Relaxed crystal structures

LaFeNi8Cu4 (I4/mcm), relaxed in r2SCAN:
{"group": "I4/mcm", "cell": {"a": 7.953, "c": 11.356}, "sites": [["La", "4a", 0, 0, 0.25], ["Ni", "16k", 0.0577, 0.2038, 0], ["Ni", "16l", 0.1099, 0.6099, 0.3231], ["Fe", "4d", 0, 0.5, 0], ["Cu", "16l", 0.1847, 0.6847, 0.1202]]}
